Relaxed structures from a DFT study of an O vacancy near the interface of SiO2 on the polar faces of GaN

They can include metastable forms and reference structures, such as a clean host or a free molecule. Learned potentials proposed many of the starting structures, and made any amorphous part.

A periodic cell (Ga79H6N75O72Si33, charge +2), relaxed in r2SCAN:
265
Lattice="11.4786 0 0 -0.4415 11.4701 0 0.483 -0.349 25.1699" pbc="T T T"
N 2.23 8.877 0.465
N 3.211 5.792 0.621
N 8.433 7.093 0.584
N 4.39 11.059 0.559
N 1.744 0.47 0.739
N 9.332 4.146 0.716
N 6.211 4.863 0.748
N 0.088 6.489 0.653
N 5.396 8.007 0.722
N 7.482 10.287 0.744
N 10.147 1.115 0.754
N 7.075 1.872 0.831
N 0.926 3.461 0.771
N 10.58 9.541 0.767
N 4.001 2.702 0.897
Ga 3.539 0.889 1.338
Ga 11.075 4.747 1.348
Ga 1.824 7.052 1.267
Ga 10.199 7.697 1.274
Ga 3.987 9.297 1.309
Ga 0.89 10.111 1.312
Ga 6.591 0.084 1.364
Ga 0.403 1.69 1.4
Ga 8.865 2.384 1.403
Ga 2.684 4.019 1.352
Ga 7.975 5.376 1.361
Ga 4.952 6.183 1.389
Ga 7.183 8.455 1.394
Ga 9.271 10.84 1.402
Ga 5.774 3.154 1.494
N 1.839 7.031 3.226
N 10.194 7.749 3.237
N 4.023 9.29 3.241
N 0.933 10.061 3.247
N 6.649 0.093 3.296
N 3.58 0.873 3.287
N 0.477 1.659 3.324
N 8.868 2.404 3.337
N 2.694 3.973 3.29
N 11.083 4.714 3.29
N 7.994 5.457 3.298
N 4.928 6.234 3.305
N 7.136 8.501 3.304
N 9.309 10.815 3.324
N 5.787 3.167 3.396
Ga 1.808 0.373 3.946
Ga 3.151 5.747 3.945
Ga 0.063 6.501 3.916
Ga 2.259 8.802 3.936
Ga 10.649 9.528 3.927
Ga 10.201 1.134 3.988
Ga 7.108 1.877 3.993
Ga 3.999 2.67 3.978
Ga 0.932 3.449 3.954
Ga 9.323 4.197 3.966
Ga 6.244 4.961 4.002
Ga 8.46 7.226 3.971
Ga 5.354 8.018 3.958
Ga 7.549 10.298 3.973
Ga 4.449 11.072 3.97
N 1.831 0.365 5.886
N 10.226 1.133 5.924
N 7.114 1.889 5.917
N 4.017 2.672 5.919
N 0.947 3.435 5.882
N 9.323 4.211 5.899
N 6.248 4.973 5.929
N 3.177 5.737 5.877
N 0.078 6.5 5.868
N 8.456 7.251 5.909
N 5.37 8.025 5.903
N 2.289 8.811 5.878
N 10.682 9.541 5.869
N 7.572 10.305 5.909
N 4.481 11.074 5.91
Ga 8.883 2.421 6.532
Ga 11.102 4.702 6.525
Ga 1.86 7.016 6.507
Ga 10.224 7.773 6.544
Ga 9.357 10.798 6.546
Ga 6.695 0.109 6.576
Ga 3.587 0.877 6.556
Ga 0.532 1.653 6.553
Ga 5.799 3.187 6.562
Ga 2.694 3.968 6.554
Ga 8.006 5.477 6.599
Ga 4.93 6.243 6.59
Ga 7.138 8.524 6.583
Ga 4.054 9.293 6.581
Ga 0.952 10.065 6.569
N 1.903 7.023 8.423
N 6.724 0.116 8.521
N 3.605 0.88 8.5
N 0.565 1.645 8.499
N 8.883 2.427 8.45
N 5.806 3.2 8.499
N 2.684 3.984 8.49
N 11.11 4.689 8.458
N 7.999 5.483 8.55
N 4.955 6.248 8.542
N 10.231 7.778 8.486
N 7.163 8.534 8.534
N 4.09 9.297 8.542
N 0.977 10.07 8.535
N 9.397 10.786 8.484
Ga 10.231 1.149 9.017
Ga 0.131 6.497 8.992
Ga 7.131 1.925 9.144
Ga 4.015 2.705 9.081
Ga 9.341 4.195 9.128
Ga 2.298 8.775 9.146
Ga 4.509 11.11 9.14
Ga 1.867 0.375 9.226
Ga 0.942 3.432 9.188
Ga 3.18 5.747 9.191
Ga 8.48 7.259 9.206
Ga 5.426 8.008 9.217
Ga 10.716 9.522 9.217
Ga 7.639 10.319 9.175
Ga 6.236 4.957 9.251
N 0.217 6.503 10.849
N 10.212 1.163 10.887
N 3.974 2.739 10.967
N 7.113 1.94 11.087
N 9.341 4.19 11.06
N 3.21 5.742 11.115
N 2.35 8.783 11.087
N 7.723 10.35 11.114
N 4.521 11.131 11.131
N 0.885 3.406 11.201
N 8.494 7.251 11.177
N 5.471 8.04 11.231
N 1.909 0.387 11.265
N 6.209 4.934 11.255
N 10.781 9.47 11.264
Ga 4.103 9.317 11.501
Ga 11.094 4.823 11.589
Ga 6.79 0.145 11.717
Ga 3.722 1.025 11.735
Ga 0.414 1.552 11.718
Ga 8.911 2.402 11.671
Ga 10.339 7.571 11.67
Ga 9.525 10.892 11.681
Ga 5.71 3.103 11.757
Ga 2.697 3.976 11.814
Ga 8.009 5.431 11.787
Ga 1.875 6.983 11.791
Ga 7.264 8.604 11.901
Ga 1.093 10.025 11.939
Ga 4.912 6.249 11.954
O 10.649 6.037 13.029
O 11.022 0.359 13.168
O 4.918 2.089 13.251
H 2.692 3.9 13.34
H 1.671 6.963 13.304
O 9.003 2.026 13.441
O 6.719 -0.123 13.471
O 8.216 5.307 13.577
O 7.463 8.963 13.684
O 1.595 9.845 13.674
O 4.894 6.37 13.776
Si 9.647 5.587 14.24
Si 9.9 0.966 14.254
Si 7.162 10.387 14.411
O 8.599 11.139 14.74
Si 5.044 2.469 14.854
O 6.166 3.662 14.905
O 3.293 8.124 14.863
O 10.211 4.274 14.967
Si 2.512 9.538 14.951
O 3.666 10.687 15.002
Si 4.046 6.711 15.108
O 9.716 6.861 15.243
O 2.91 5.552 15.327
O 3.62 2.986 15.423
O 10.68 1.715 15.458
O 1.08 3.554 15.694
O 6.229 10.283 15.748
O 5.523 1.243 15.791
Si 10.994 3.242 15.929
Si 2.579 4.102 15.962
Si 4.862 11.118 16.007
O 7.511 5.859 16.071
Si 6.897 4.333 16.187
O 1.7 9.585 16.344
Si 8.662 6.975 16.447
O 4.927 6.836 16.511
O 8.01 3.303 16.741
O 8.351 8.558 16.692
O 10.695 9.868 16.954
O 5.749 4.494 17.33
O 10.474 3.392 17.475
Si 9.194 9.661 17.541
O 4.391 10.812 17.539
O 2.66 4.27 17.553
Si 0.705 9.649 17.582
O 8.301 11.001 17.724
Si 5.439 6.011 17.834
O 9.296 6.503 17.865
Si 8.954 3.244 18.064
O 0.849 8.291 18.479
O 1.105 10.884 18.587
O 6.775 6.506 18.673
O 8.749 1.865 18.871
O 4.242 5.934 18.917
Si 5.064 -0.109 19.033
Si 8.197 0.361 19.017
Si 2.936 4.976 18.955
O 8.495 4.41 19.107
Si 8.301 6.021 19.054
O 9.53 9.204 19.075
O 6.6 0.335 19.178
O 4.138 1.201 19.275
O 1.711 5.923 19.416
Si 1.238 7.414 19.778
O 3.151 3.734 19.954
Si 1.35 -0.037 20.099
O 4.252 10.161 20.129
Si 3.276 2.17 20.249
O 1.774 1.517 20.275
Si 9.588 10.122 20.412
O 8.326 11.125 20.376
O 8.773 6.67 20.458
O 2.466 8.167 20.588
O 10.883 11.092 20.568
O 11.421 7.234 20.74
Si 3.075 9.575 21.06
O 1.905 10.668 21.151
Si 9.932 7.392 21.326
O 4.102 2.199 21.649
O 9.607 8.976 21.551
O 5.701 0.145 22.481
Si 4.902 1.509 22.822
O 9.874 6.652 22.801
O 3.523 9.331 22.762
O 5.057 4.762 23.366
O 2.441 5.184 23.425
O 1.309 7.616 23.373
O 8.702 11.069 23.529
O 0.819 1.001 23.611
O 9.557 2.352 23.564
O 11.19 4.482 23.613
O 7.059 6.701 23.577
O 5.968 2.393 23.672
O 8.47 4.766 23.749
O 6.374 9.246 23.73
O 3.604 0.828 23.753
O 4.411 7.172 23.752
O 1.444 10.123 23.836
Ga 4.863 10.488 23.786
Ga 0.816 5.901 23.863
Si 8.689 6.766 23.94
O 8.812 8.44 23.946
Si 2.293 8.738 23.872
Ga 10.475 0.844 23.967
Ga 6.62 4.149 23.992
Si 3.86 5.574 23.995
Si 2.114 0.231 24.143
Si 9.817 3.832 24.091
Si 5.907 7.649 24.16
Si 8.04 9.787 24.171
H 1.373 3.107 24.918
H 11.052 9.212 24.915
H 7.511 1.569 24.978
H 4.622 2.395 25.059

A periodic cell (Ga79H6N75O72Si33), relaxed in r2SCAN:
265
Lattice="11.4786 0 0 -0.4415 11.4701 0 0.483 -0.349 25.1699" pbc="T T T"
N 8.521 7.148 0.598
N 9.411 4.187 0.745
N 3.286 5.815 0.674
N 0.181 6.511 0.749
N 2.335 8.869 0.697
N 1.834 0.475 0.776
N 10.223 1.151 0.808
N 1.004 3.482 0.814
N 6.28 4.893 0.776
N 5.471 8.055 0.788
N 10.687 9.58 0.803
N 7.581 10.335 0.803
N 4.515 11.14 0.786
N 7.164 1.918 0.876
N 4.079 2.731 0.953
Ga 8.045 5.42 1.349
Ga 1.915 7.119 1.342
Ga 10.296 7.739 1.296
Ga 1.02 10.095 1.335
Ga 6.677 0.13 1.438
Ga 3.628 0.909 1.409
Ga 0.497 1.697 1.415
Ga 8.946 2.429 1.424
Ga 2.764 4.052 1.38
Ga 11.153 4.775 1.374
Ga 5.027 6.229 1.409
Ga 7.252 8.506 1.426
Ga 4.048 9.363 1.395
Ga 9.368 10.864 1.427
Ga 5.849 3.188 1.521
N 2.761 4.001 3.334
N 11.147 4.737 3.331
N 8.061 5.492 3.313
N 4.997 6.263 3.345
N 1.906 7.042 3.323
N 10.264 7.78 3.279
N 7.209 8.533 3.349
N 0.998 10.096 3.314
N 6.743 0.134 3.385
N 3.636 0.912 3.375
N 0.545 1.688 3.358
N 8.936 2.441 3.373
N 5.854 3.196 3.437
N 4.109 9.319 3.356
N 9.385 10.842 3.365
Ga 0.131 6.525 3.942
Ga 1.867 0.397 3.981
Ga 10.269 1.165 4.001
Ga 7.18 1.914 4.026
Ga 4.062 2.702 4.008
Ga 0.996 3.474 3.972
Ga 9.386 4.232 3.979
Ga 6.312 4.994 4.011
Ga 3.219 5.772 3.979
Ga 8.529 7.256 3.987
Ga 5.424 8.046 3.994
Ga 2.328 8.831 3.968
Ga 10.726 9.559 3.955
Ga 7.627 10.328 4.005
Ga 4.524 11.106 4.003
N 1.876 0.392 5.935
N 0.996 3.459 5.915
N 9.374 4.238 5.928
N 3.233 5.761 5.923
N 0.125 6.521 5.91
N 8.508 7.273 5.939
N 2.338 8.836 5.931
N 10.733 9.563 5.911
N 10.277 1.16 5.954
N 7.169 1.922 5.96
N 4.07 2.703 5.961
N 6.303 5 5.953
N 5.429 8.045 5.951
N 7.63 10.326 5.953
N 4.536 11.104 5.961
Ga 8.937 2.448 6.548
Ga 11.151 4.727 6.543
Ga 1.908 7.04 6.526
Ga 6.749 0.136 6.59
Ga 3.635 0.904 6.569
Ga 0.58 1.679 6.574
Ga 5.85 3.217 6.577
Ga 2.741 3.995 6.572
Ga 8.056 5.501 6.614
Ga 4.984 6.266 6.609
Ga 10.273 7.794 6.561
Ga 7.192 8.546 6.605
Ga 4.106 9.316 6.595
Ga 1.002 10.088 6.592
Ga 9.41 10.824 6.564
N 6.763 0.137 8.544
N 3.636 0.902 8.521
N 0.599 1.669 8.532
N 8.921 2.448 8.475
N 5.841 3.225 8.523
N 2.712 4.008 8.512
N 11.142 4.71 8.488
N 1.932 7.041 8.454
N 10.264 7.796 8.512
N 9.434 10.811 8.51
N 8.033 5.5 8.576
N 4.989 6.267 8.567
N 7.2 8.552 8.565
N 4.128 9.313 8.569
N 1.012 10.091 8.57
Ga 10.266 1.171 9.035
Ga 0.162 6.516 9.016
Ga 7.165 1.946 9.145
Ga 4.044 2.727 9.078
Ga 9.375 4.213 9.144
Ga 4.541 11.131 9.137
Ga 1.901 0.397 9.24
Ga 0.974 3.455 9.206
Ga 3.212 5.767 9.202
Ga 8.515 7.275 9.217
Ga 5.458 8.024 9.23
Ga 2.334 8.793 9.157
Ga 10.744 9.541 9.224
Ga 7.675 10.339 9.182
Ga 6.264 4.98 9.265
N 10.232 1.181 10.91
N 0.228 6.518 10.881
N 3.983 2.76 10.959
N 7.129 1.956 11.092
N 9.36 4.201 11.082
N 3.227 5.761 11.124
N 2.376 8.793 11.104
N 7.744 10.363 11.126
N 4.535 11.151 11.119
N 0.901 3.425 11.229
N 8.514 7.258 11.192
N 1.927 0.404 11.296
N 6.215 4.956 11.279
N 5.484 8.048 11.253
N 10.787 9.483 11.261
Ga 4.129 9.342 11.5
Ga 11.108 4.839 11.618
Ga 6.801 0.157 11.701
Ga 3.747 1.046 11.745
Ga 0.432 1.569 11.729
Ga 8.923 2.414 11.683
Ga 5.72 3.118 11.732
Ga 10.352 7.59 11.687
Ga 9.539 10.905 11.693
Ga 2.718 3.996 11.815
Ga 8.02 5.441 11.788
Ga 1.895 6.996 11.806
Ga 7.278 8.61 11.888
Ga 1.093 10.029 11.916
Ga 4.908 6.267 11.992
O 10.637 6.04 13.067
O 10.98 0.34 13.199
O 4.895 2.038 13.197
H 2.732 3.937 13.34
H 1.687 6.919 13.314
O 6.666 -0.185 13.439
O 8.946 1.992 13.448
O 8.196 5.273 13.576
O 7.451 8.917 13.679
O 1.44 9.722 13.656
O 4.768 6.39 13.819
Si 9.836 0.93 14.266
Si 9.616 5.571 14.255
Si 7.105 10.335 14.39
O 8.519 11.11 14.741
Si 4.977 2.418 14.796
O 3.586 10.605 14.837
O 6.062 3.64 14.864
Si 2.381 9.496 14.927
O 10.174 4.252 14.978
O 3.106 8.052 14.989
Si 3.912 6.661 15.166
O 3.524 2.876 15.33
O 9.618 6.83 15.272
O 2.83 5.448 15.389
O 10.581 1.675 15.491
O 5.473 1.176 15.687
O 1 3.471 15.717
O 6.12 10.201 15.683
Si 4.756 11.057 15.878
Si 10.907 3.198 15.955
Si 2.517 3.971 15.971
O 7.352 5.853 16.02
Si 6.78 4.32 16.154
O 1.544 9.704 16.279
Si 8.507 6.947 16.428
O 4.778 6.78 16.575
O 7.92 3.313 16.693
O 8.166 8.52 16.653
O 10.461 9.891 16.745
O 5.63 4.428 17.296
Si 0.442 9.614 17.428
Si 9.01 9.672 17.438
O 4.201 10.803 17.37
O 10.361 3.355 17.489
O 2.676 3.991 17.56
O 8.085 10.986 17.627
O 9.107 6.46 17.849
Si 5.263 5.908 17.876
Si 8.824 3.207 18.045
O 0.458 8.126 18.104
O 0.784 10.794 18.505
O 6.596 6.412 18.703
O 8.577 1.817 18.81
Si 4.834 -0.09 18.863
Si 7.977 0.324 18.935
Si 2.741 4.805 18.939
O 4.061 5.754 18.941
O 6.382 0.33 19.037
O 9.421 9.255 18.96
O 3.963 1.268 19.052
O 8.359 4.358 19.098
O 1.431 5.753 19.098
Si 8.138 5.967 19.054
Si 0.984 7.287 19.396
O 2.325 8.05 19.868
O 3.942 10.204 19.889
O 2.874 3.636 20.043
Si 1.137 -0.171 20.051
Si 3.192 2.063 20.245
O 1.74 1.307 20.34
Si 9.401 10.134 20.331
O 8.073 11.051 20.282
O 8.633 6.639 20.427
O 11.065 -0.285 20.502
O 11.278 7.214 20.523
Si 2.828 9.338 20.701
O 1.54 10.281 20.958
Si 9.833 7.381 21.232
O 9.469 8.959 21.434
O 4.207 2.015 21.512
O 3.345 8.828 22.12
O 5.635 0.029 22.693
O 9.82 6.692 22.718
Si 4.928 1.456 22.846
O 5.141 4.787 23.408
O 2.529 5.166 23.479
O 6.03 2.398 23.608
O 9.737 2.414 23.566
O 7.143 6.792 23.644
O 1.527 7.704 23.599
O 8.755 11.141 23.573
O 0.876 0.973 23.668
O 11.231 4.668 23.675
Si 2.712 8.84 23.689
O 1.723 10.187 23.732
O 3.574 1.112 23.812
O 8.506 4.738 23.764
O 4.495 7.179 23.803
O 6.524 9.294 23.81
Ga 10.554 0.867 24.012
Ga 6.693 4.121 24
Si 3.944 5.595 24.045
Ga 0.974 6.01 23.956
Si 8.764 6.905 23.956
O 8.992 8.55 23.988
Ga 4.687 10.298 23.955
Si 9.901 3.902 24.108
Si 2.222 0.259 24.168
Si 5.97 7.742 24.218
Si 8.107 9.847 24.217
H 11.193 9.234 24.949
H 7.574 1.574 25.022
H 1.47 3.131 24.959
H 4.659 2.381 25.109

A periodic cell (Ga79H6N75O72Si33, charge +1, net moment 1 μB), relaxed in r2SCAN:
265
Lattice="11.4786 0 0 -0.4415 11.4701 0 0.483 -0.349 25.1699" pbc="T T T"
N 2.277 8.859 0.44
N 8.42 7.223 0.492
N 4.541 11.075 0.613
N 9.352 4.191 0.677
N 6.227 4.879 0.718
N 3.208 5.759 0.676
N 0.091 6.491 0.68
N 5.399 8.045 0.692
N 1.845 0.467 0.826
N 0.983 3.479 0.819
N 10.676 9.57 0.802
N 7.689 10.357 0.82
N 10.279 1.191 0.873
N 7.161 1.913 0.866
N 4.082 2.724 0.94
Ga 10.232 7.74 1.246
Ga 3.66 0.895 1.35
Ga 11.095 4.749 1.344
Ga 7.99 5.436 1.264
Ga 1.846 7.064 1.259
Ga 4.016 9.33 1.279
Ga 0.989 10.099 1.321
Ga 6.727 0.111 1.389
Ga 8.944 2.436 1.417
Ga 2.736 4.008 1.409
Ga 4.975 6.184 1.369
Ga 7.193 8.558 1.354
Ga 0.525 1.716 1.484
Ga 5.851 3.184 1.512
Ga 9.425 10.898 1.48
N 8.034 5.5 3.241
N 1.872 7.048 3.233
N 10.225 7.778 3.226
N 4.063 9.312 3.236
N 6.72 0.119 3.331
N 3.65 0.89 3.315
N 2.743 3.984 3.34
N 11.121 4.727 3.297
N 4.964 6.26 3.296
N 7.166 8.54 3.283
N 0.993 10.073 3.272
N 0.554 1.682 3.399
N 8.922 2.438 3.364
N 5.842 3.192 3.419
N 9.388 10.849 3.397
Ga 3.189 5.771 3.944
Ga 0.093 6.522 3.901
Ga 8.487 7.259 3.941
Ga 5.392 8.046 3.938
Ga 2.311 8.813 3.941
Ga 10.712 9.543 3.945
Ga 1.88 0.381 3.965
Ga 10.261 1.174 4.019
Ga 7.165 1.904 4.006
Ga 4.056 2.684 3.995
Ga 0.975 3.479 3.986
Ga 9.352 4.24 3.954
Ga 6.293 4.996 3.979
Ga 7.612 10.321 3.979
Ga 4.514 11.084 3.97
N 1.873 0.379 5.911
N 7.152 1.912 5.935
N 4.055 2.691 5.939
N 0.978 3.461 5.913
N 9.351 4.241 5.9
N 6.284 4.999 5.918
N 3.21 5.76 5.884
N 0.106 6.52 5.866
N 8.486 7.274 5.894
N 5.405 8.046 5.895
N 2.327 8.826 5.891
N 10.725 9.555 5.891
N 7.613 10.322 5.923
N 4.523 11.088 5.921
N 10.265 1.161 5.958
Ga 8.918 2.45 6.538
Ga 11.128 4.728 6.529
Ga 1.887 7.033 6.507
Ga 10.252 7.788 6.539
Ga 9.396 10.818 6.549
Ga 6.734 0.127 6.576
Ga 3.629 0.892 6.561
Ga 0.574 1.672 6.566
Ga 5.837 3.212 6.557
Ga 2.73 3.991 6.557
Ga 8.035 5.504 6.592
Ga 4.964 6.266 6.578
Ga 7.17 8.543 6.576
Ga 4.09 9.308 6.579
Ga 0.993 10.079 6.579
N 1.916 7.038 8.43
N 6.748 0.132 8.526
N 3.628 0.895 8.507
N 0.592 1.662 8.517
N 8.905 2.447 8.46
N 5.828 3.221 8.499
N 2.704 4.003 8.494
N 11.127 4.708 8.468
N 4.974 6.265 8.536
N 10.249 7.792 8.487
N 7.183 8.55 8.534
N 4.112 9.309 8.546
N 9.42 10.804 8.493
N 8.018 5.501 8.55
N 1.001 10.085 8.551
Ga 10.254 1.167 9.019
Ga 0.146 6.513 9.001
Ga 7.15 1.942 9.138
Ga 4.035 2.722 9.072
Ga 9.359 4.214 9.132
Ga 2.32 8.788 9.149
Ga 4.53 11.125 9.136
Ga 1.892 0.39 9.235
Ga 0.961 3.452 9.19
Ga 6.251 4.976 9.244
Ga 3.2 5.764 9.184
Ga 8.498 7.276 9.202
Ga 5.446 8.021 9.213
Ga 10.734 9.536 9.214
Ga 7.66 10.334 9.172
N 10.222 1.178 10.893
N 0.217 6.516 10.862
N 3.978 2.753 10.955
N 7.116 1.951 11.084
N 9.347 4.201 11.068
N 3.217 5.758 11.106
N 2.363 8.793 11.096
N 7.731 10.36 11.115
N 4.526 11.144 11.119
N 0.891 3.423 11.21
N 8.501 7.262 11.175
N 5.477 8.046 11.23
N 1.919 0.4 11.285
N 6.21 4.947 11.252
N 10.783 9.481 11.255
Ga 4.118 9.333 11.495
Ga 11.097 4.837 11.604
Ga 6.793 0.154 11.707
Ga 3.738 1.042 11.749
Ga 0.422 1.565 11.717
Ga 8.913 2.411 11.67
Ga 5.711 3.113 11.738
Ga 10.341 7.587 11.674
Ga 9.53 10.903 11.681
Ga 2.707 3.992 11.803
Ga 8.009 5.443 11.776
Ga 1.884 6.992 11.791
Ga 7.266 8.611 11.89
Ga 1.089 10.03 11.931
Ga 4.909 6.259 11.96
O 10.626 6.044 13.05
O 10.98 0.342 13.18
O 4.88 2.05 13.221
H 2.716 3.926 13.328
H 1.669 6.931 13.3
O 8.95 1.997 13.435
O 6.668 -0.153 13.452
O 8.181 5.31 13.567
O 7.425 8.939 13.68
O 1.483 9.781 13.677
O 4.831 6.356 13.785
Si 9.608 5.58 14.244
Si 9.844 0.938 14.255
Si 7.103 10.36 14.402
O 8.533 11.118 14.742
Si 4.974 2.43 14.827
O 6.078 3.64 14.88
O 3.207 8.085 14.874
Si 2.418 9.495 14.945
O 10.15 4.249 14.956
O 3.575 10.648 14.96
Si 3.964 6.675 15.112
O 2.842 5.499 15.324
O 9.648 6.829 15.275
O 3.534 2.926 15.37
O 10.602 1.686 15.47
O 1 3.515 15.677
O 6.141 10.243 15.716
O 5.452 1.202 15.755
Si 10.913 3.215 15.931
Si 2.507 4.042 15.941
O 7.4 5.847 16.047
Si 4.772 11.078 15.973
Si 6.799 4.319 16.166
O 1.594 9.54 16.325
Si 8.553 6.951 16.445
O 4.82 6.8 16.527
O 7.925 3.299 16.708
O 8.231 8.531 16.668
O 10.565 9.849 16.89
O 5.646 4.455 17.306
O 10.376 3.368 17.471
O 2.605 4.157 17.531
Si 0.561 9.575 17.538
Si 9.075 9.647 17.503
O 4.278 10.773 17.486
O 8.175 10.98 17.689
Si 5.304 5.954 17.847
O 9.155 6.483 17.876
Si 8.847 3.217 18.046
O 0.61 8.167 18.363
O 0.98 10.78 18.562
O 6.635 6.448 18.689
O 8.604 1.834 18.829
Si 2.792 4.884 18.94
O 4.096 5.852 18.913
Si 4.928 -0.196 19.005
Si 8.059 0.327 18.988
O 9.416 9.196 19.034
O 6.468 0.261 19.149
O 8.383 4.374 19.096
Si 8.166 5.981 19.062
O 4.025 1.132 19.25
O 1.517 5.811 19.313
Si 1.048 7.314 19.671
O 3.001 3.656 19.954
O 4.096 10.036 20.019
Si 1.254 -0.132 20.078
O 1.679 1.421 20.261
Si 3.173 2.088 20.252
O 8.207 11.111 20.346
O 2.302 8.067 20.374
Si 9.474 10.116 20.374
O 8.626 6.626 20.471
O 10.766 11.074 20.524
O 11.26 7.164 20.7
Si 2.944 9.418 20.987
O 1.777 10.528 21.099
Si 9.784 7.389 21.304
O 9.47 8.968 21.504
O 4.008 2.128 21.637
O 5.301 -0.072 22.38
O 3.37 9.016 22.55
Si 4.826 1.413 22.8
O 9.665 6.807 22.851
O 4.93 4.51 23.466
O 11.049 4.589 23.515
O 2.336 5.082 23.509
O 1.174 7.644 23.456
O 6.029 2.205 23.554
O 9.729 2.229 23.602
O 8.347 4.448 23.613
O 6.925 6.552 23.611
O 1.072 1.165 23.694
O 7.179 11.061 23.734
O 4.296 6.976 23.766
O 8.088 8.608 23.79
Si 2.301 8.714 23.791
Ga 5.449 10.573 23.849
O 9.802 10.648 23.782
O 3.665 1.015 23.933
Ga 6.59 3.978 23.937
Ga 0.753 5.904 23.889
Si 8.493 7.031 23.93
O 1.6 10.187 23.86
Si 9.773 3.775 24.023
Ga 10.806 0.882 24.074
Si 3.78 5.413 24.05
Si 5.752 7.57 24.125
Si 2.268 0.27 24.235
Si 8.365 10.132 24.224
H 7.598 1.548 25.011
H 1.469 3.073 24.965
H 11.122 9.336 24.955
H 4.643 2.392 25.096
